Relaxed structures from a DFT study of F on O's site in amorphous In-Ga-Zn oxide (In:Ga:Zn = 2:1:2)

They can include metastable forms and reference structures, such as a clean host or a free molecule. Learned potentials proposed many of the starting structures, and made any amorphous part.

A periodic cell (FGa14In28O90Zn28, charge +1), relaxed in r2SCAN:
161
Lattice="12.7584 0 0 0 12.7584 0 0 0 12.7584" pbc="T T T"
O 3.633 1.731 0.071
Zn 4.623 6.862 0.22
O 3.212 8.315 0.173
Zn 4.459 10.06 0.194
In 7.335 12.267 0.239
Zn 11.174 3.003 0.263
In 0.622 5.692 0.336
O 9.111 0.533 0.456
Ga 0.542 11.776 0.473
In 5.686 2.434 0.579
Zn 10.185 10.604 0.648
In 8.042 5.282 0.68
O 10.849 8.601 0.738
O 9.473 3.794 1.13
In 7.334 9.141 1.22
O 6.08 10.95 1.199
O 11.672 11.693 1.381
O 1.595 2.82 1.487
Zn 12.663 8.924 1.526
O 8.233 7.15 1.556
O 1.859 12.556 1.558
O 0.956 7.21 1.765
O 6.958 1.402 1.943
O 11.345 1.973 1.989
O 4.185 6.413 1.962
In 8.988 1.875 2.119
O 12.318 4.861 2.077
O 3.65 10.107 2.109
O 4.586 3.233 2.163
In 3.126 1.615 2.271
In 2.832 8.075 2.279
O 9.031 9.954 2.294
Ga 11.355 0.238 2.601
Zn 0.129 3.092 2.66
Zn 10.425 4.481 2.687
In 9.909 8.01 2.667
Ga 2.298 11.223 2.711
Ga 4.803 4.938 2.817
O 0.987 9.969 2.771
O 6.699 5.135 2.945
O 4.338 0.095 3.248
O 6.26 8.709 3.163
In 5.335 10.79 3.159
Zn 12.542 6.548 3.286
Zn 7.183 6.97 3.335
O 9.679 0.252 3.458
O 11.739 8.479 3.481
Zn 6.092 1 3.625
Zn 8.683 11.269 3.578
O 10.536 6.071 3.682
O 9.274 3.192 3.851
O 6.914 11.93 4.046
O 12.519 12.516 3.963
O 3.089 8.037 4.322
In 12.299 10.33 4.299
O 2.986 2.041 4.4
Zn 7.499 3.987 4.359
O 8.663 7.717 4.437
O 4.007 5.016 4.482
O 2.411 11.474 4.53
O 12.448 2.767 4.617
O 6.273 2.465 4.956
O 0.691 6.245 4.981
O 10.279 10.72 5.002
Ga 3.167 0.307 5.057
Zn 2.72 6.323 5.092
Ga 0.123 1.029 5.234
Zn 6.071 8.564 5.179
O 4.901 10.171 5.168
Ga 9.747 6.35 5.375
In 4.262 3.28 5.54
In 2.887 9.685 5.513
Zn 9.851 12.557 5.495
In 10.358 2.985 5.639
Zn 0.262 4.455 5.555
O 8.228 5.282 5.648
Zn 9.317 9.152 5.704
O 0.717 9.524 5.883
Zn 12.655 7.612 6.135
O 7.487 9.675 6.102
In 6.332 11.483 6.075
O 4.609 0.07 6.22
O 1.592 0.642 6.225
O 11.276 0.934 6.286
O 11.135 4.841 6.268
O 10.63 7.74 6.36
O 8.13 12.733 6.438
Zn 7.284 1.894 6.547
O 1.832 3.893 6.572
O 5.643 7.573 6.918
O 8.897 2.755 7.041
O 5.561 4.259 7.033
O 2.56 6.674 7.02
In 6.967 5.831 7.206
Zn 1.736 2.134 7.476
O 3.747 2.38 7.618
O 3.105 9.735 7.681
Ga 4.598 0.755 7.903
Ga 2.009 5.151 7.9
O 8.315 7.341 7.918
In 0.884 9.905 7.949
Ga 11.745 0.463 8.099
O 12.734 7.999 8.109
In 7.085 9.038 8.107
O 6.359 1.255 8.213
Zn 11.356 5.078 8.178
In 3.863 7.728 8.204
O 6.121 11.095 8.204
Zn 10.73 8.103 8.404
O 12.3 11.506 8.415
In 8.351 12.133 8.405
O 0.194 1.762 8.537
Ga 4.693 3.748 8.53
O 8.883 10.154 8.584
Zn 9.433 2.609 8.848
O 10.091 0.613 8.939
O 0.483 5.111 8.917
O 3.438 4.908 9.071
O 7.306 5.232 9.213
O 3.826 0.033 9.38
O 10.438 6.392 9.409
In 4.278 10.722 9.366
O 10.884 3.693 9.454
O 5.266 8.786 9.487
Zn 0.623 6.938 9.617
Ga 8.565 6.559 9.683
O 2.601 7.418 9.932
O 1.395 10.096 9.92
F 5.324 3.043 10.114
In 6.662 1.22 10.248
O 10.986 9.098 10.175
In 12.684 2.881 10.309
O 7.826 8.153 10.442
O 8.342 2.416 10.463
In 12.383 11.019 10.534
O 7.985 12.303 10.473
In 9.115 10.023 10.642
Zn 7.441 4.161 10.797
Zn 3.33 5.78 10.815
O 1.857 2.348 10.946
Zn 10.608 5.024 10.929
Ga 6.069 7.892 10.939
In 9.796 0.662 11.202
O 5.179 6.317 11.234
In 2.841 0.325 11.302
O 3.725 11.002 11.412
O 10.591 11.449 11.441
O 8.837 5.584 11.463
O 0.348 7.223 11.55
In 1.92 8.848 11.472
O 11.428 1.791 11.587
O 0.848 12.491 11.573
Zn 11.46 8.181 11.764
O 12.136 4.405 11.952
O 5.967 0.773 12.071
O 2.454 4.927 12.332
Ga 2.336 3.097 12.549
O 8.349 10.362 12.526
O 6.633 4.073 12.566
O 5.848 8.547 12.641
O 0.473 9.983 12.612

A periodic cell (FGa14In28O90Zn28, charge +1), relaxed in HSE06:
161
Lattice="12.7584 0 0 0 12.7584 0 0 0 12.7584" pbc="T T T"
O 3.648 1.725 0.065
In 7.332 12.195 0.092
Zn 4.619 6.904 0.229
O 3.2 8.354 0.177
Zn 4.45 10.078 0.191
Zn 11.172 3.005 0.269
In 0.623 5.673 0.34
O 9.045 0.517 0.453
Ga 0.547 11.763 0.479
In 5.715 2.477 0.608
In 8.093 5.29 0.642
Zn 10.189 10.584 0.644
O 10.85 8.592 0.746
O 9.483 3.8 1.136
In 7.326 9.137 1.217
O 6.102 10.962 1.181
O 11.665 11.707 1.362
O 1.599 2.775 1.493
O 8.234 7.14 1.541
Zn 12.664 8.916 1.539
O 1.861 12.541 1.555
O 0.963 7.203 1.758
O 6.964 1.596 2.04
O 11.331 1.961 1.991
O 4.179 6.445 1.97
In 8.993 1.873 2.115
O 4.527 3.289 2.103
O 12.334 4.847 2.082
O 3.657 10.113 2.12
In 3.154 1.616 2.265
In 2.828 8.084 2.282
O 9.019 9.943 2.275
Ga 11.349 0.229 2.603
Zn 0.135 3.069 2.658
Zn 10.437 4.47 2.701
In 9.904 8.013 2.665
Ga 2.302 11.224 2.715
Ga 4.779 4.958 2.822
O 0.978 9.988 2.775
O 6.659 5.145 2.994
In 5.345 10.809 3.141
O 4.356 0.103 3.228
O 6.268 8.724 3.153
Zn 12.546 6.544 3.286
Zn 7.179 6.971 3.312
O 9.678 0.251 3.458
O 11.733 8.486 3.474
Zn 8.684 11.275 3.548
Zn 6.103 1.011 3.646
O 10.531 6.082 3.666
O 9.288 3.195 3.858
O 6.914 11.93 4.045
O 12.501 12.501 3.969
O 3.053 8.062 4.324
In 12.294 10.324 4.301
O 3.043 2.043 4.396
Zn 7.503 3.988 4.361
O 8.66 7.715 4.421
O 3.973 5.006 4.478
O 2.433 11.491 4.525
O 12.443 2.744 4.62
O 6.277 2.473 5.003
O 0.687 6.244 4.987
O 10.274 10.711 4.988
Ga 3.184 0.32 5.06
Zn 2.719 6.341 5.1
O 4.899 10.186 5.149
Ga 0.111 1.01 5.237
Zn 6.071 8.59 5.175
Ga 9.74 6.349 5.358
In 4.288 3.292 5.539
In 2.888 9.709 5.509
Zn 9.843 12.537 5.51
In 10.363 2.976 5.63
Zn 0.261 4.447 5.556
O 8.228 5.292 5.668
Zn 9.31 9.144 5.693
O 0.719 9.555 5.886
Zn 12.653 7.631 6.121
O 7.482 9.682 6.108
In 6.331 11.48 6.066
O 4.62 0.065 6.224
O 1.597 0.655 6.202
O 11.277 0.909 6.3
O 11.135 4.817 6.251
O 10.624 7.727 6.348
O 8.122 12.709 6.466
Zn 7.301 1.875 6.57
O 1.808 3.883 6.594
O 5.639 7.592 6.927
O 8.927 2.723 7.038
O 5.529 4.313 7.042
O 2.601 6.659 7.036
In 6.962 5.853 7.207
Zn 1.734 2.122 7.478
O 3.768 2.376 7.596
O 3.097 9.749 7.679
Ga 4.609 0.753 7.905
Ga 2.007 5.15 7.899
O 8.298 7.365 7.921
In 0.888 9.915 7.954
Ga 11.732 0.443 8.112
O 12.744 8.022 8.091
In 7.069 9.046 8.098
O 6.368 1.232 8.247
Zn 11.374 5.044 8.16
In 3.857 7.761 8.205
O 6.106 11.101 8.196
Zn 10.752 8.062 8.392
O 12.311 11.496 8.438
In 8.294 12.139 8.442
Ga 4.669 3.757 8.519
O 0.2 1.719 8.562
O 8.828 10.177 8.62
Zn 9.463 2.584 8.849
O 0.474 5.153 8.886
O 10.075 0.579 8.957
O 3.385 4.847 9.102
O 7.306 5.25 9.203
O 3.785 0.034 9.351
O 10.928 3.657 9.445
O 10.426 6.359 9.369
In 4.289 10.743 9.368
O 5.266 8.804 9.485
Zn 0.634 6.953 9.6
Ga 8.567 6.56 9.669
O 2.608 7.414 9.93
O 1.374 10.053 9.934
F 5.328 3.065 10.094
O 10.984 9.058 10.174
In 6.672 1.286 10.275
In 12.678 2.814 10.337
O 8.358 2.439 10.455
O 7.823 8.126 10.457
In 12.394 11.015 10.544
O 7.947 12.339 10.512
In 9.137 9.959 10.635
Zn 7.459 4.183 10.789
Zn 3.328 5.764 10.816
Zn 10.639 5.008 10.89
Ga 6.061 7.897 10.934
O 1.841 2.327 10.979
In 9.793 0.634 11.22
O 5.157 6.34 11.241
In 2.844 0.33 11.302
O 8.874 5.581 11.446
O 3.778 11.061 11.401
O 10.584 11.422 11.419
In 1.891 8.809 11.48
O 11.402 1.77 11.604
O 0.349 7.201 11.552
O 0.863 12.463 11.576
Zn 11.478 8.18 11.778
O 12.143 4.388 11.954
O 6.003 0.834 12.099
O 2.442 4.912 12.344
O 8.353 10.316 12.494
Ga 2.35 3.084 12.569
O 6.659 4.102 12.565
O 5.848 8.565 12.632
O 0.461 9.97 12.611

A periodic cell (FGa14In28O90Zn28, charge -1), relaxed in r2SCAN:
161
Lattice="12.7584 0 0 0 12.7584 0 0 0 12.7584" pbc="T T T"
Zn 4.659 6.731 0.149
O 3.21 8.168 0.159
Zn 4.43 9.954 0.234
Zn 11.202 3.063 0.279
In 0.666 5.686 0.29
Ga 0.512 11.733 0.423
O 8.851 0.468 0.457
In 5.862 2.452 0.501
In 8.143 5.311 0.649
Zn 10.162 10.568 0.628
O 10.861 8.58 0.722
O 9.512 3.795 1.132
In 7.317 9.099 1.222
O 6.057 10.893 1.168
O 11.641 11.702 1.348
O 1.633 2.735 1.433
Zn 12.686 8.877 1.519
O 1.859 12.511 1.48
O 8.24 7.145 1.578
O 0.965 7.161 1.776
O 4.522 3.268 1.94
O 4.281 6.382 1.931
O 11.34 1.957 1.972
O 12.34 4.807 2.046
In 9.001 1.844 2.101
O 3.623 10.052 2.118
In 3.214 1.575 2.196
O 6.974 1.924 2.23
In 2.886 7.973 2.238
O 9.031 9.932 2.263
Ga 11.367 0.23 2.595
Zn 0.195 3.045 2.626
Zn 10.464 4.408 2.735
In 9.912 7.986 2.652
Ga 2.265 11.197 2.659
Ga 4.817 4.867 2.776
O 0.929 9.987 2.764
O 6.679 5.114 3.021
In 5.325 10.809 3.129
O 4.409 0.091 3.196
O 6.254 8.699 3.155
Zn 12.546 6.492 3.271
Zn 7.147 6.941 3.344
O 9.69 0.237 3.446
O 11.733 8.441 3.475
Zn 8.68 11.274 3.516
Zn 6.112 1.029 3.671
O 10.538 6.043 3.67
O 9.313 3.168 3.882
O 6.928 11.945 4.008
O 12.519 12.513 3.957
O 3.036 2.012 4.347
Zn 7.491 3.904 4.335
O 3.091 7.988 4.278
In 12.23 10.333 4.255
O 3.954 4.948 4.414
O 8.649 7.697 4.418
O 2.436 11.498 4.465
O 12.486 2.754 4.574
O 0.702 6.211 4.972
O 10.231 10.725 4.978
Ga 3.177 0.307 5.064
O 6.234 2.468 5.073
Zn 2.741 6.292 5.094
O 4.891 10.19 5.125
Ga 0.117 1.035 5.222
Zn 6.051 8.582 5.165
Ga 9.719 6.329 5.351
In 2.843 9.67 5.405
Zn 0.274 4.414 5.542
Zn 9.785 12.556 5.5
In 4.22 3.276 5.569
In 10.305 2.968 5.697
O 8.218 5.249 5.65
Zn 9.298 9.135 5.679
O 0.646 9.533 5.789
In 6.329 11.5 6.039
Zn 12.631 7.622 6.051
O 7.478 9.697 6.068
O 4.628 0.088 6.23
O 1.592 0.646 6.202
O 11.243 0.952 6.261
O 11.147 4.801 6.252
O 10.612 7.722 6.313
O 8.084 0.024 6.451
O 1.847 3.854 6.574
Zn 7.205 1.921 6.686
O 5.652 7.632 6.925
O 2.693 6.605 7.018
O 8.848 2.772 7.115
O 5.465 4.336 7.062
In 6.945 5.848 7.19
Zn 1.757 2.092 7.513
O 2.973 9.694 7.484
O 3.765 2.314 7.639
Ga 1.995 5.153 7.884
O 8.325 7.364 7.867
In 0.878 9.942 7.852
Ga 4.598 0.668 7.975
O 12.741 7.999 8.005
Ga 11.685 0.488 8.087
In 7.109 9.068 8.079
Zn 11.382 5.046 8.155
In 3.836 7.904 8.17
O 6.183 11.168 8.196
O 12.264 11.53 8.345
O 6.34 1.215 8.413
Zn 10.778 8.065 8.357
O 0.172 1.758 8.525
Ga 4.616 3.744 8.538
In 8.206 12.253 8.47
O 8.837 10.263 8.573
Zn 9.377 2.634 8.929
O 0.46 5.2 8.868
O 10.061 0.644 8.965
O 3.263 4.728 9.154
O 7.356 5.239 9.175
O 10.45 6.37 9.339
O 3.583 12.637 9.273
O 10.909 3.669 9.456
O 5.311 8.896 9.497
Ga 8.597 6.565 9.632
Zn 0.661 7.04 9.567
In 4.774 10.96 9.846
O 2.64 7.455 9.889
O 1.133 9.89 9.861
F 5.324 3.198 10.132
O 10.953 9.057 10.14
In 12.677 2.824 10.335
O 7.831 8.139 10.387
O 8.307 2.473 10.536
In 12.31 11.015 10.452
In 6.529 1.328 10.575
In 9.128 9.996 10.592
O 8.047 12.38 10.551
Zn 7.389 4.235 10.812
Zn 3.291 5.799 10.764
O 1.843 2.304 10.949
Zn 10.656 5.048 10.887
Ga 6.076 7.88 10.894
O 5.162 6.317 11.105
In 2.814 0.257 11.27
In 9.771 0.673 11.272
O 5.509 12.35 11.283
O 8.899 5.62 11.431
In 2.015 8.944 11.443
O 0.394 7.213 11.522
O 3.415 10.694 11.485
O 10.573 11.427 11.46
O 0.803 12.438 11.51
O 11.41 1.778 11.648
Zn 11.555 8.229 11.751
O 12.167 4.403 11.921
O 2.498 4.895 12.319
Ga 2.434 3.053 12.52
O 8.325 10.249 12.468
O 6.582 4.31 12.59
O 5.856 8.485 12.617
O 0.471 9.934 12.624
In 7.176 12.074 12.635
O 3.701 1.62 12.736

A periodic cell (FGa14In28O90Zn28, charge -1), relaxed in HSE06:
161
Lattice="12.7584 0 0 0 12.7584 0 0 0 12.7584" pbc="T T T"
Zn 4.66 6.762 0.159
O 3.204 8.19 0.165
Zn 4.427 9.97 0.241
Zn 11.195 3.074 0.283
In 0.667 5.685 0.278
Ga 0.5 11.71 0.42
O 8.835 0.47 0.463
In 5.911 2.48 0.485
In 8.209 5.336 0.594
Zn 10.165 10.547 0.632
O 10.865 8.577 0.737
O 9.516 3.805 1.143
In 7.312 9.097 1.227
O 6.073 10.888 1.182
O 11.629 11.709 1.337
O 1.66 2.714 1.455
Zn 12.691 8.868 1.539
O 1.846 12.488 1.462
O 8.246 7.139 1.568
O 0.971 7.152 1.771
O 4.532 3.272 1.897
O 4.261 6.376 1.931
O 11.329 1.953 1.975
O 12.347 4.799 2.039
In 9.002 1.851 2.103
O 3.619 10.051 2.129
In 3.254 1.57 2.18
O 6.989 1.958 2.241
In 2.887 7.967 2.234
O 9.016 9.92 2.264
Ga 11.354 0.227 2.589
Zn 0.204 3.036 2.617
Zn 10.474 4.402 2.748
In 9.907 7.992 2.654
Ga 2.262 11.2 2.656
Ga 4.796 4.859 2.772
O 0.908 10.015 2.768
O 4.432 0.088 3.145
O 6.629 5.119 3.093
In 5.321 10.816 3.127
O 6.251 8.696 3.153
Zn 12.548 6.484 3.266
Zn 7.14 6.936 3.322
O 9.68 0.239 3.441
O 11.724 8.446 3.478
Zn 8.671 11.276 3.508
Zn 6.122 1.031 3.661
O 10.53 6.051 3.661
O 9.32 3.168 3.895
O 6.918 11.938 4.022
O 12.492 12.507 3.959
O 3.107 1.998 4.348
O 3.054 8.001 4.27
In 12.217 10.333 4.255
Zn 7.494 3.909 4.353
O 3.909 4.917 4.399
O 8.641 7.697 4.404
O 2.461 11.512 4.455
O 12.495 2.746 4.562
O 0.694 6.213 4.973
O 10.222 10.723 4.971
Ga 3.172 0.315 5.089
O 6.248 2.456 5.095
Zn 2.738 6.296 5.095
O 4.884 10.197 5.117
Ga 0.099 1.033 5.21
Zn 6.053 8.603 5.168
Ga 9.706 6.338 5.336
In 2.834 9.681 5.39
Zn 0.275 4.409 5.538
Zn 9.778 12.551 5.507
In 4.26 3.275 5.562
In 10.301 2.969 5.702
O 8.222 5.261 5.678
Zn 9.285 9.132 5.673
O 0.641 9.562 5.782
Zn 12.617 7.641 6.032
In 6.318 11.498 6.045
O 7.47 9.705 6.081
O 1.581 0.663 6.181
O 11.156 4.775 6.242
O 4.618 0.071 6.253
O 11.24 0.955 6.262
O 10.597 7.716 6.304
O 8.078 0.001 6.475
O 1.825 3.857 6.595
Zn 7.219 1.898 6.709
O 5.648 7.641 6.935
O 2.727 6.602 7.021
O 8.865 2.75 7.116
O 5.453 4.363 7.059
In 6.941 5.867 7.202
Zn 1.755 2.098 7.506
O 2.953 9.682 7.46
O 3.781 2.312 7.626
In 0.878 9.943 7.846
Ga 1.998 5.167 7.881
O 8.301 7.388 7.88
Ga 4.611 0.67 7.993
O 12.733 8.027 7.983
Ga 11.686 0.48 8.085
Zn 11.405 5.04 8.139
In 7.094 9.081 8.081
In 3.837 7.922 8.165
O 6.164 11.17 8.194
O 12.279 11.527 8.342
O 6.346 1.2 8.446
Zn 10.784 8.054 8.357
O 0.186 1.725 8.544
Ga 4.606 3.752 8.525
In 8.183 12.254 8.495
O 8.797 10.271 8.609
O 0.464 5.264 8.841
Zn 9.405 2.612 8.933
O 10.069 0.623 8.964
O 3.247 4.713 9.155
O 7.345 5.263 9.177
O 10.436 6.356 9.3
O 3.609 12.653 9.31
O 10.949 3.651 9.435
O 5.316 8.91 9.5
Ga 8.595 6.571 9.629
Zn 0.675 7.083 9.556
O 2.655 7.471 9.883
O 1.096 9.851 9.86
In 4.794 10.973 9.87
F 5.339 3.214 10.098
O 10.941 9.046 10.148
In 12.657 2.774 10.353
O 7.831 8.123 10.415
In 12.299 11.01 10.433
O 8.315 2.474 10.521
In 6.531 1.334 10.626
In 9.127 9.973 10.602
O 8.057 12.401 10.562
Zn 7.403 4.226 10.8
Zn 10.696 5.053 10.841
Zn 3.287 5.794 10.757
Ga 6.071 7.886 10.895
O 1.808 2.292 10.972
O 5.142 6.34 11.113
In 2.777 0.264 11.271
In 9.767 0.654 11.284
O 5.563 12.297 11.296
O 8.942 5.616 11.403
In 2.025 8.956 11.44
O 10.573 11.413 11.446
O 0.404 7.209 11.524
O 3.41 10.7 11.478
O 0.79 12.406 11.502
O 11.379 1.776 11.659
Zn 11.599 8.271 11.768
O 12.17 4.396 11.921
O 2.479 4.879 12.315
Ga 2.429 3.04 12.532
O 8.332 10.238 12.47
O 6.628 4.349 12.599
O 5.858 8.498 12.616
O 0.463 9.913 12.621
In 7.193 12.052 12.639
O 3.669 1.592 12.721
